Relaxed crystal structures

SnO2 (Pbcn), relaxed in r2SCAN:
{"group": "Pbcn", "cell": {"a": 4.731, "b": 5.744, "c": 5.239}, "sites": [["Sn", "4c", 0, 0.165, 0.25], ["O", "8d", 0.2702, 0.3923, 0.4211]]}

TiSn3O8 (Pmm2), no spin, relaxed in r2SCAN:
{"group": "Pmm2", "cell": {"a": 6.712, "b": 6.662, "c": 3.15}, "sites": [["Ti", "1a", 0, 0, 0.046], ["Sn", "1b", 0, 0.5, 0.6058], ["Sn", "1c", 0.5, 0, 0.6125], ["Sn", "1d", 0.5, 0.5, 0.1099], ["O", "2e", 0.1883, 0, 0.614], ["O", "2f", 0.3049, 0.5, 0.6096], ["O", "2g", 0, 0.2976, 0.1062], ["O", "2h", 0.5, 0.1946, 0.1126]]}
